Relaxed structures from a DFT study of interstitial Cu at the 30° Shockley partial in Ge (Fd-3m)

They can include metastable forms and reference structures, such as a clean host or a free molecule. Learned potentials proposed many of the starting structures, and made any amorphous part.

The defect in the dipole's cell (CuGe576, net moment 0.7 μB), relaxed in r2SCAN:
577
Lattice="21.4749 -19.7064 0.976 20.3655 19.7064 -0.8394 0 0 16.0607" pbc="T T T"
Ge 12.518 9.417 -0.334
Ge 28.772 10.255 -0.281
Ge 17.226 6.143 -0.159
Ge 26.493 6.964 -0.193
Ge 26.473 9.414 -0.199
Ge 14.857 10.231 -0.21
Ge 14.89 12.702 -0.185
Ge 21.941 2.86 -0.054
Ge 17.279 3.685 -0.091
Ge 24.242 3.688 -0.084
Ge 24.188 6.141 -0.137
Ge 19.547 6.958 -0.132
Ge 19.529 9.416 -0.145
Ge 21.848 10.234 -0.143
Ge 21.857 12.692 -0.111
Ge 17.228 13.515 -0.118
Ge 24.171 13.514 -0.141
Ge 24.209 15.97 -0.072
Ge 17.29 15.976 -0.036
Ge 19.628 16.809 -0.016
Ge 19.744 -0.417 0.086
Ge 15.199 0.404 0.075
Ge 22.042 0.405 0.061
Ge 26.868 -2.857 0.237
Ge 12.934 -0.43 0.158
Ge 12.97 -2.9 0.289
Ge 29.322 -6.953 0.42
Ge 31.624 -3.65 0.409
Ge 10.748 -6.301 0.46
Ge 31.678 -6.145 0.543
Ge 10.741 -3.895 0.46
Ge 8.411 -7.021 0.585
Ge 6.144 -2.895 0.704
Ge 34.152 -2.887 0.883
Ge 6.203 -0.411 0.878
Ge 3.947 0.427 0.977
Ge 41.297 -0.425 1.113
Ge 39.012 0.422 1.174
Ge 4.232 2.885 1.198
Ge 6.6 3.685 1.278
Cu 32.242 -1.445 1.389
Ge 34.405 -0.356 1.354
Ge 6.647 6.152 1.367
Ge 34.578 3.778 1.488
Ge 34.59 6.217 1.537
Ge 8.996 6.936 1.581
Ge 11.35 10.256 1.648
Ge 32.263 3.049 1.695
Ge 29.957 7.014 1.67
Ge 29.944 9.453 1.695
Ge 9.6 -0.653 1.796
Ge 11.435 2.808 1.756
Ge 13.755 3.668 1.837
Ge 13.713 6.133 1.751
Ge 27.666 6.159 1.803
Ge 16.041 6.956 1.832
Ge 16.033 9.42 1.812
Ge 25.315 10.228 1.819
Ge 25.316 12.678 1.846
Ge 18.458 2.862 1.94
Ge 25.414 2.869 1.924
Ge 20.769 3.681 1.943
Ge 27.706 3.705 1.855
Ge 20.713 6.137 1.885
Ge 23.025 6.956 1.872
Ge 23.004 9.41 1.861
Ge 18.362 10.235 1.86
Ge 18.381 12.696 1.893
Ge 20.706 13.517 1.907
Ge 30.04 -0.36 2.016
Ge 25.548 0.414 2.012
Ge 20.759 15.976 1.984
Ge 23.08 16.807 1.96
Ge 16.285 -0.42 2.136
Ge 23.249 -0.418 2.057
Ge 11.749 0.383 2.139
Ge 18.585 0.408 2.092
Ge 18.766 -16.813 2.191
Ge 21.089 -15.985 2.169
Ge 21.139 -13.526 2.245
Ge 21.063 -3.69 2.205
Ge 16.42 -2.876 2.225
Ge 23.374 -2.871 2.208
Ge 16.532 -12.681 2.305
Ge 23.465 -12.709 2.261
Ge 16.527 -10.232 2.331
Ge 23.479 -10.248 2.292
Ge 18.838 -9.417 2.29
Ge 25.808 -9.436 2.341
Ge 18.812 -6.963 2.278
Ge 25.794 -6.972 2.318
Ge 14.173 -6.164 2.347
Ge 21.125 -6.146 2.265
Ge 14.128 -3.711 2.293
Ge 28.031 -3.686 2.294
Ge 28.125 -6.152 2.402
Ge 9.582 -3.009 2.435
Ge 30.367 -2.87 2.418
Ge 32.235 0.731 2.442
Ge 30.493 -10.284 2.511
Ge 11.896 -9.457 2.456
Ge 11.882 -7.019 2.48
Ge 32.859 -6.965 2.596
Ge 7.257 -6.217 2.612
Ge 7.279 -3.779 2.657
Ge 35.208 -6.179 2.797
Ge 7.577 0.374 2.802
Ge 35.273 -3.714 2.916
Ge 37.63 -2.896 2.964
Ge 2.833 -0.427 2.978
Ge 0.55 0.417 3.04
Ge 37.905 -0.436 3.18
Ge 35.657 0.428 3.334
Ge 7.8 2.823 3.266
Ge 35.701 2.911 3.457
Ge 10.176 6.076 3.625
Ge 33.432 7.016 3.566
Ge 10.171 3.581 3.69
Ge 31.1 3.892 3.693
Ge 31.095 6.299 3.69
Ge 12.512 6.932 3.732
Ge 12.52 9.415 3.686
Ge 28.789 10.238 3.734
Ge 26.504 6.97 3.82
Ge 26.479 9.421 3.815
Ge 14.857 10.232 3.811
Ge 14.885 12.703 3.845
Ge 14.95 2.853 3.889
Ge 28.869 2.897 3.858
Ge 17.272 3.678 3.927
Ge 24.25 3.686 3.93
Ge 17.219 6.138 3.857
Ge 24.199 6.141 3.876
Ge 19.541 6.955 3.884
Ge 19.528 9.414 3.869
Ge 21.847 10.235 3.872
Ge 21.863 12.693 3.901
Ge 17.222 13.516 3.906
Ge 24.181 13.515 3.871
Ge 24.229 15.973 3.937
Ge 28.898 0.426 4.035
Ge 21.948 2.862 3.959
Ge 17.283 15.977 3.997
Ge 19.617 16.808 4.01
Ge 19.792 -0.414 4.087
Ge 26.63 -0.415 4.075
Ge 15.073 0.401 4.124
Ge 22.09 0.408 4.063
Ge 22.22 -16.818 4.169
Ge 17.643 -15.973 4.226
Ge 24.559 -15.989 4.191
Ge 17.592 -3.695 4.232
Ge 24.55 -3.699 4.239
Ge 19.893 -2.869 4.202
Ge 12.766 -0.457 4.237
Ge 17.674 -13.516 4.294
Ge 24.619 -13.528 4.272
Ge 19.989 -12.7 4.264
Ge 26.958 -12.719 4.34
Ge 19.993 -10.242 4.294
Ge 15.368 -9.419 4.349
Ge 22.313 -9.427 4.297
Ge 15.345 -6.97 4.342
Ge 22.29 -6.969 4.282
Ge 24.612 -6.157 4.311
Ge 17.651 -6.148 4.287
Ge 12.971 -2.903 4.311
Ge 26.863 -2.862 4.285
Ge 13.069 -10.26 4.431
Ge 26.983 -10.249 4.363
Ge 29.332 -6.955 4.439
Ge 29.323 -9.438 4.489
Ge 10.7 -6.172 4.485
Ge 10.683 -3.709 4.493
Ge 31.69 -3.622 4.484
Ge 8.408 -7.021 4.601
Ge 31.673 -6.111 4.553
Ge 6.187 -2.925 4.709
Ge 6.401 -0.46 4.824
Ge 34.075 -2.863 4.896
Ge 4.099 0.407 4.941
Ge 32.305 0.645 4.99
Ge 41.235 -0.427 5.175
Ge 4.255 2.876 5.202
Ge 34.443 -0.43 5.278
Ge 38.951 0.418 5.252
Ge 6.615 3.676 5.272
Ge 6.657 6.146 5.371
Ge 34.588 3.791 5.486
Ge 32.292 3.01 5.609
Ge 34.593 6.226 5.552
Ge 9.002 6.935 5.591
Ge 29.952 7.02 5.738
Ge 29.943 9.457 5.737
Ge 11.347 10.262 5.663
Ge 11.404 2.79 5.786
Ge 13.703 6.12 5.772
Ge 27.66 6.162 5.824
Ge 16.035 6.946 5.85
Ge 16.032 9.411 5.828
Ge 25.313 10.225 5.835
Ge 30.259 -0.379 5.946
Ge 25.409 2.87 5.947
Ge 13.737 3.649 5.859
Ge 27.7 3.708 5.865
Ge 20.716 6.137 5.896
Ge 23.027 6.955 5.882
Ge 23.003 9.409 5.874
Ge 18.362 10.229 5.875
Ge 18.387 12.69 5.906
Ge 25.31 12.674 5.867
Ge 20.712 13.515 5.919
Ge 18.463 2.862 5.952
Ge 20.773 3.682 5.955
Ge 20.77 15.974 5.994
Ge 23.093 16.808 5.968
Ge 16.323 -0.422 6.1
Ge 23.219 -0.419 6.106
Ge 18.613 0.409 6.073
Ge 25.507 0.415 6.081
Ge 18.757 -16.815 6.218
Ge 21.082 -15.983 6.193
Ge 21.06 -3.692 6.223
Ge 16.424 -2.877 6.231
Ge 23.369 -2.873 6.227
Ge 21.134 -13.524 6.265
Ge 16.534 -12.678 6.316
Ge 23.461 -12.703 6.28
Ge 16.527 -10.23 6.346
Ge 23.48 -10.242 6.308
Ge 18.838 -9.416 6.308
Ge 18.81 -6.963 6.298
Ge 25.803 -6.964 6.334
Ge 21.122 -6.147 6.284
Ge 14.134 -3.714 6.314
Ge 28.097 -3.668 6.321
Ge 11.576 0.357 6.263
Ge 11.897 -9.461 6.443
Ge 25.811 -9.429 6.358
Ge 11.887 -7.025 6.443
Ge 14.179 -6.167 6.355
Ge 28.135 -6.138 6.414
Ge 30.432 -2.815 6.404
Ge 30.494 -10.285 6.525
Ge 32.843 -6.959 6.603
Ge 7.249 -6.223 6.633
Ge 9.549 -2.998 6.584
Ge 7.256 -3.787 6.705
Ge 35.187 -6.164 6.816
Ge 35.235 -3.694 6.918
Ge 2.903 -0.425 6.936
Ge 7.391 0.412 6.926
Ge 37.593 -2.887 6.985
Ge 0.618 0.418 7.011
Ge 37.75 -0.418 7.242
Ge 9.529 -0.647 7.259
Ge 7.764 2.845 7.299
Ge 35.45 0.452 7.369
Ge 35.659 2.919 7.476
Ge 10.167 6.081 7.644
Ge 33.432 7.02 7.583
Ge 10.153 3.588 7.712
Ge 31.15 3.711 7.696
Ge 31.139 6.172 7.698
Ge 12.506 6.934 7.748
Ge 12.518 9.416 7.698
Ge 28.771 10.255 7.749
Ge 26.492 6.965 7.837
Ge 26.473 9.414 7.831
Ge 14.856 10.231 7.821
Ge 14.887 12.702 7.846
Ge 14.966 2.851 7.9
Ge 28.864 2.899 7.868
Ge 17.279 3.684 7.939
Ge 24.242 3.688 7.947
Ge 17.226 6.142 7.871
Ge 24.187 6.141 7.893
Ge 19.547 6.957 7.899
Ge 19.53 9.415 7.886
Ge 21.848 10.233 7.888
Ge 21.858 12.691 7.919
Ge 17.225 13.515 7.912
Ge 24.172 13.513 7.889
Ge 29.058 0.452 7.956
Ge 21.94 2.861 7.976
Ge 17.289 15.976 7.995
Ge 24.21 15.97 7.958
Ge 19.627 16.808 8.015
Ge 19.742 -0.417 8.116
Ge 26.755 -0.412 8.056
Ge 15.199 0.404 8.106
Ge 22.04 0.406 8.091
Ge 22.236 -16.817 8.177
Ge 17.617 -15.98 8.246
Ge 24.573 -15.991 8.195
Ge 17.582 -3.693 8.249
Ge 19.884 -2.871 8.218
Ge 12.935 -0.43 8.188
Ge 17.662 -13.521 8.311
Ge 24.626 -13.53 8.28
Ge 19.981 -12.702 8.282
Ge 26.966 -12.726 8.349
Ge 19.993 -10.244 8.31
Ge 22.314 -9.426 8.313
Ge 22.296 -6.967 8.296
Ge 24.618 -6.15 8.324
Ge 17.639 -6.148 8.304
Ge 24.56 -3.69 8.25
Ge 12.969 -2.9 8.319
Ge 26.882 -2.865 8.287
Ge 26.986 -10.254 8.376
Ge 13.051 -10.24 8.448
Ge 15.361 -9.425 8.366
Ge 15.334 -6.976 8.36
Ge 29.323 -9.437 8.502
Ge 29.329 -6.953 8.453
Ge 10.748 -6.301 8.49
Ge 10.741 -3.895 8.49
Ge 31.672 -3.6 8.495
Ge 8.411 -7.021 8.615
Ge 31.664 -6.096 8.564
Ge 6.145 -2.895 8.734
Ge 34.041 -2.836 8.918
Ge 6.205 -0.411 8.908
Ge 3.95 0.428 9.007
Ge 41.298 -0.426 9.142
Ge 39.015 0.419 9.204
Ge 4.233 2.885 9.229
Ge 6.601 3.685 9.307
Ge 34.265 -0.386 9.382
Ge 6.648 6.152 9.397
Ge 34.563 3.774 9.525
Ge 34.585 6.212 9.569
Ge 8.997 6.937 9.611
Ge 32.259 3.003 9.746
Ge 29.955 7.017 9.702
Ge 29.943 9.455 9.726
Ge 11.347 10.264 9.676
Ge 9.6 -0.653 9.826
Ge 11.436 2.808 9.786
Ge 13.713 6.132 9.781
Ge 27.665 6.16 9.832
Ge 16.034 9.419 9.841
Ge 25.315 10.229 9.849
Ge 13.755 3.667 9.868
Ge 27.705 3.706 9.885
Ge 20.713 6.137 9.915
Ge 16.042 6.955 9.862
Ge 23.025 6.956 9.902
Ge 23.004 9.41 9.891
Ge 18.362 10.235 9.89
Ge 18.382 12.696 9.921
Ge 25.316 12.678 9.876
Ge 20.707 13.517 9.937
Ge 30.088 -0.393 10.043
Ge 25.544 0.413 10.043
Ge 18.458 2.862 9.971
Ge 25.414 2.869 9.953
Ge 20.769 3.681 9.973
Ge 20.76 15.975 10.012
Ge 23.081 16.807 9.99
Ge 23.246 -0.418 10.087
Ge 18.584 0.408 10.122
Ge 18.767 -16.815 10.222
Ge 21.089 -15.985 10.2
Ge 21.062 -3.691 10.233
Ge 23.371 -2.872 10.234
Ge 16.285 -0.42 10.166
Ge 11.749 0.382 10.17
Ge 21.139 -13.527 10.276
Ge 16.526 -12.684 10.336
Ge 23.465 -12.709 10.292
Ge 23.479 -10.248 10.322
Ge 18.836 -9.418 10.32
Ge 18.812 -6.964 10.308
Ge 25.796 -6.971 10.348
Ge 21.124 -6.147 10.295
Ge 14.127 -3.71 10.324
Ge 28.078 -3.683 10.336
Ge 16.419 -2.876 10.255
Ge 16.525 -10.235 10.361
Ge 25.808 -9.435 10.371
Ge 14.173 -6.163 10.378
Ge 28.124 -6.148 10.43
Ge 30.395 -2.82 10.418
Ge 32.238 0.644 10.38
Ge 30.493 -10.284 10.539
Ge 11.895 -9.455 10.487
Ge 11.882 -7.018 10.511
Ge 9.583 -3.009 10.465
Ge 32.846 -6.957 10.605
Ge 7.257 -6.217 10.643
Ge 7.279 -3.779 10.687
Ge 35.194 -6.168 10.818
Ge 7.577 0.374 10.833
Ge 35.247 -3.701 10.901
Ge 37.614 -2.896 10.986
Ge 2.836 -0.427 11.008
Ge 0.553 0.417 11.068
Ge 37.898 -0.438 11.204
Ge 35.643 0.405 11.299
Ge 7.8 2.823 11.296
Ge 35.7 2.89 11.476
Ge 33.428 7.018 11.595
Ge 10.171 3.581 11.72
Ge 31.096 3.89 11.716
Ge 10.176 6.077 11.655
Ge 31.092 6.296 11.719
Ge 12.518 9.417 11.711
Ge 12.511 6.933 11.761
Ge 26.503 6.972 11.849
Ge 26.478 9.422 11.845
Ge 14.855 10.234 11.837
Ge 28.788 10.24 11.764
Ge 14.95 2.853 11.919
Ge 28.867 2.896 11.887
Ge 17.219 6.138 11.888
Ge 24.198 6.142 11.906
Ge 19.541 6.955 11.915
Ge 19.528 9.414 11.899
Ge 21.847 10.235 11.902
Ge 14.883 12.706 11.86
Ge 21.864 12.693 11.931
Ge 17.221 13.516 11.932
Ge 24.182 13.514 11.902
Ge 28.896 0.426 12.017
Ge 21.948 2.863 11.989
Ge 17.272 3.678 11.958
Ge 24.249 3.687 11.958
Ge 17.28 15.977 12.014
Ge 24.229 15.973 11.968
Ge 19.615 16.808 12.036
Ge 19.791 -0.414 12.118
Ge 26.633 -0.413 12.101
Ge 22.088 0.409 12.092
Ge 22.222 -16.818 12.198
Ge 24.56 -15.989 12.221
Ge 19.892 -2.869 12.231
Ge 15.073 0.401 12.155
Ge 17.637 -15.977 12.253
Ge 17.672 -13.52 12.322
Ge 24.619 -13.528 12.302
Ge 19.987 -12.701 12.293
Ge 19.993 -10.243 12.324
Ge 22.312 -9.428 12.326
Ge 22.29 -6.97 12.312
Ge 24.611 -6.156 12.339
Ge 17.65 -6.148 12.317
Ge 17.591 -3.695 12.261
Ge 24.547 -3.698 12.264
Ge 12.971 -2.903 12.342
Ge 26.857 -2.863 12.295
Ge 12.766 -0.457 12.267
Ge 26.959 -12.718 12.369
Ge 26.984 -10.249 12.392
Ge 15.367 -9.419 12.379
Ge 15.345 -6.97 12.372
Ge 13.068 -10.259 12.461
Ge 29.323 -9.437 12.517
Ge 29.332 -6.954 12.463
Ge 10.7 -6.171 12.516
Ge 10.684 -3.709 12.524
Ge 31.679 -3.607 12.487
Ge 8.408 -7.02 12.632
Ge 31.669 -6.099 12.568
Ge 6.187 -2.925 12.74
Ge 34.065 -2.852 12.896
Ge 6.401 -0.459 12.855
Ge 32.307 0.641 12.946
Ge 4.099 0.407 12.972
Ge 41.238 -0.427 13.2
Ge 4.255 2.876 13.232
Ge 34.443 -0.423 13.271
Ge 38.955 0.417 13.268
Ge 6.615 3.676 13.303
Ge 6.657 6.146 13.401
Ge 34.586 3.785 13.501
Ge 32.293 2.993 13.619
Ge 34.593 6.221 13.576
Ge 9.002 6.935 13.621
Ge 11.347 10.262 13.69
Ge 11.404 2.791 13.816
Ge 13.702 6.121 13.801
Ge 29.951 7.022 13.765
Ge 29.943 9.458 13.768
Ge 30.259 -0.365 13.939
Ge 13.737 3.65 13.889
Ge 27.697 3.713 13.888
Ge 20.716 6.137 13.927
Ge 27.659 6.164 13.853
Ge 16.034 6.948 13.879
Ge 23.027 6.955 13.913
Ge 16.031 9.414 13.855
Ge 23.003 9.409 13.904
Ge 18.361 10.23 13.905
Ge 25.313 10.225 13.865
Ge 18.386 12.691 13.933
Ge 25.31 12.674 13.898
Ge 20.711 13.516 13.948
Ge 18.463 2.863 13.983
Ge 25.408 2.872 13.975
Ge 20.773 3.682 13.986
Ge 20.767 15.975 14.021
Ge 23.091 16.808 13.997
Ge 16.324 -0.422 14.131
Ge 23.218 -0.418 14.134
Ge 18.613 0.409 14.104
Ge 25.505 0.417 14.102
Ge 18.759 -16.816 14.242
Ge 21.082 -15.984 14.221
Ge 21.134 -13.525 14.294
Ge 16.533 -12.679 14.344
Ge 23.46 -12.704 14.31
Ge 23.479 -10.243 14.338
Ge 18.838 -9.417 14.337
Ge 18.81 -6.964 14.328
Ge 21.122 -6.147 14.313
Ge 14.134 -3.714 14.345
Ge 21.058 -3.692 14.252
Ge 28.076 -3.669 14.334
Ge 16.425 -2.877 14.262
Ge 23.366 -2.872 14.252
Ge 11.575 0.357 14.293
Ge 16.527 -10.231 14.376
Ge 25.81 -9.43 14.387
Ge 25.801 -6.965 14.362
Ge 14.179 -6.166 14.386
Ge 28.133 -6.139 14.436
Ge 30.4 -2.804 14.393
Ge 11.897 -9.461 14.473
Ge 11.887 -7.025 14.474
Ge 30.493 -10.285 14.553
Ge 32.845 -6.958 14.613
Ge 9.549 -2.998 14.615
Ge 7.249 -6.223 14.664
Ge 7.256 -3.787 14.736
Ge 35.191 -6.173 14.84
Ge 35.249 -3.703 14.886
Ge 37.604 -2.886 15.009
Ge 2.901 -0.424 14.966
Ge 0.615 0.417 15.04
Ge 7.391 0.412 14.957
Ge 9.529 -0.647 15.29
Ge 37.765 -0.417 15.261
Ge 35.472 0.462 15.342
Ge 7.764 2.845 15.33
Ge 35.665 2.927 15.492
Ge 33.434 7.016 15.609
Ge 10.152 3.588 15.742
Ge 31.144 3.708 15.697
Ge 10.167 6.081 15.674
Ge 31.14 6.172 15.724
Ge 12.506 6.934 15.777
Ge 14.965 2.852 15.931
Ge 28.857 2.905 15.892
Ge 29.056 0.46 15.952
Ge 26.752 -0.405 16.079
Ge 22.235 -16.817 16.206
Ge 24.573 -15.991 16.226
Ge 19.885 -2.871 16.249
Ge 17.624 -15.978 16.272
Ge 17.664 -13.519 16.339
Ge 24.625 -13.53 16.31
Ge 19.983 -12.702 16.311
Ge 19.994 -10.243 16.339
Ge 22.314 -9.426 16.343
Ge 22.295 -6.967 16.326
Ge 17.639 -6.148 16.334
Ge 17.583 -3.693 16.279
Ge 24.551 -3.691 16.278
Ge 26.966 -12.726 16.379
Ge 26.985 -10.254 16.405
Ge 15.362 -9.426 16.395
Ge 15.334 -6.976 16.391
Ge 24.618 -6.151 16.353
Ge 13.051 -10.243 16.477
Ge 29.324 -9.44 16.532
